Relaxed structures: MgMoO4

In MgMoO4, one O atom in 16 (next to 1 Mg and 2 Mo) was replaced by Si or Ge. All runs used one cell of 24 atoms, in which the atoms and the lattice relaxed.

Si substituting for O (next to 1 Mg and 2 Mo) in MgMoO4 (P2/c), 1 in 16, spin-polarized, relaxed in HSE06:
24
Lattice="-4.4856 0.1416 -4.9203 5.2189 0.5146 -5.6038 4.6285 -5.6203 0.0323" pbc="T T T"
O 2.064 -1.44 -10.111
Mo 2.836 -2.975 -9.446
Mg 0.638 -0.551 -8.956
O 4.618 -4.278 -8.302
O 2.373 -2.631 -7.566
O 1.71 -0.235 -7.142
Mg 4.716 -4.55 -6.286
Mo 2.654 -1.433 -6.225
O 4.084 -0.408 -5.841
O -0.767 -0.519 -5.606
O 3.677 -3.055 -5.404
O 1.684 -1.638 -4.775
O 6.163 -4.409 -4.742
O 1.158 -4.237 -4.565
Mg 0.192 -0.663 -3.865
Mo 2.863 -3.385 -3.635
O -0.621 -2.395 -3.295
Si 0.434 -3.617 -3.214
O 3.773 -1.795 -3.051
O 3.726 -4.762 -2.97
O 1.17 -0.682 -2.03
Mo 2.502 -1.815 -1.535
Mg 4.465 -5.028 -1.102
O 3.01 -3.582 -0.634

Si substituting for O (next to 1 Mg and 2 Mo) in MgMoO4 (P2/c), 1 in 16, spin-polarized, relaxed in r2SCAN:
24
Lattice="-4.4807 0.1315 -4.9238 5.1686 0.4872 -5.5669 4.6114 -5.5939 0.0326" pbc="T T T"
Mo 2.774 -3.04 -9.387
Mg 0.637 -0.528 -8.964
O 4.473 -4.288 -8.275
O 2.233 -2.678 -7.551
O 1.699 -0.223 -7.167
Mg 4.706 -4.589 -6.281
Mo 2.646 -1.455 -6.229
O 4.071 -0.403 -5.826
O -0.79 -0.571 -5.591
O 3.686 -3.067 -5.441
O 6.506 -1.618 -5.175
O 1.657 -1.653 -4.774
O 6.094 -4.481 -4.706
O 1.117 -4.235 -4.489
Mg 0.18 -0.643 -3.849
Mo 2.827 -3.33 -3.637
O -0.659 -2.362 -3.24
Si 0.397 -3.593 -3.122
O 3.761 -1.758 -3.052
O 3.718 -4.735 -2.969
O 1.189 -0.677 -2.033
Mo 2.481 -1.852 -1.521
Mg 4.477 -4.966 -1.113
O 3.022 -3.576 -0.615

Ge substituting for O (next to 1 Mg and 2 Mo) in MgMoO4 (P2/c), 1 in 16, spin-polarized, relaxed in HSE06:
24
Lattice="-4.4522 0.248 -4.8621 5.3311 0.5578 -5.6833 4.7036 -5.5688 0.0549" pbc="T T T"
O 2.265 -1.278 -10.092
Mo 3.077 -2.805 -9.445
Mg 0.695 -0.402 -9.043
O 4.581 -4.15 -8.301
O 2.444 -2.538 -7.554
O 1.763 -0.069 -7.252
Mg 4.84 -4.492 -6.31
Mo 2.706 -1.259 -6.342
O 4.195 -0.312 -5.983
O -0.778 -0.412 -5.547
O 3.956 -2.901 -5.419
O 1.755 -1.587 -4.91
O 6.391 -4.36 -4.835
O 1.315 -4.163 -4.262
Mg 0.252 -0.609 -3.884
Mo 3.044 -3.358 -3.827
O -0.659 -2.224 -3.182
O 3.764 -1.744 -3.066
O 3.988 -4.645 -2.98
Ge 0.549 -3.425 -2.661
O 1.278 -0.688 -2.048
Mo 2.506 -1.88 -1.542
Mg 4.603 -4.905 -1.062
O 3.13 -3.509 -0.654

Ge substituting for O (next to 1 Mg and 2 Mo) in MgMoO4 (P2/c), 1 in 16, spin-polarized, relaxed in PBEsol:
24
Lattice="-4.4509 0.2148 -4.8535 5.2514 0.5108 -5.6009 4.6721 -5.5717 0.0442" pbc="T T T"
Mo 2.964 -2.92 -9.34
Mg 0.699 -0.415 -8.979
O 4.451 -4.196 -8.261
O 2.311 -2.594 -7.538
O 1.725 -0.095 -7.202
Mg 4.802 -4.575 -6.279
Mo 2.677 -1.328 -6.271
O 4.156 -0.342 -5.901
O -0.799 -0.494 -5.518
O 3.868 -2.975 -5.424
O 6.621 -1.609 -5.205
O 1.689 -1.665 -4.836
O 6.256 -4.465 -4.735
O 1.296 -4.226 -4.268
Mo 2.964 -3.362 -3.804
Mg 0.262 -0.6 -3.846
O -0.721 -2.2 -3.144
O 3.761 -1.751 -3.073
O 3.914 -4.635 -2.964
Ge 0.51 -3.39 -2.627
O 1.256 -0.668 -2.032
Mo 2.498 -1.911 -1.541
Mg 4.604 -4.906 -1.065
O 3.106 -3.556 -0.618

Ge substituting for O (next to 1 Mg and 2 Mo) in MgMoO4 (P2/c), 1 in 16, spin-polarized, relaxed in r2SCAN:
24
Lattice="-4.4602 0.2366 -4.8851 5.2424 0.4978 -5.6218 4.6938 -5.5857 0.058" pbc="T T T"
O 2.161 -1.374 -10.078
Mo 2.959 -2.912 -9.39
Mg 0.678 -0.39 -9.033
O 4.456 -4.215 -8.264
Ge 5.754 -2.913 -8.281
O 2.293 -2.608 -7.538
O 1.721 -0.091 -7.236
Mg 4.803 -4.566 -6.29
Mo 2.656 -1.322 -6.316
O 4.146 -0.357 -5.93
O -0.794 -0.479 -5.542
O 3.871 -2.984 -5.441
O 1.694 -1.647 -4.874
O 6.266 -4.477 -4.751
O 1.279 -4.226 -4.266
Mg 0.259 -0.595 -3.868
Mo 2.993 -3.383 -3.801
O -0.702 -2.208 -3.166
O 3.771 -1.761 -3.082
O 3.929 -4.676 -2.96
O 1.272 -0.669 -2.045
Mo 2.502 -1.905 -1.545
Mg 4.619 -4.91 -1.063
O 3.124 -3.548 -0.626
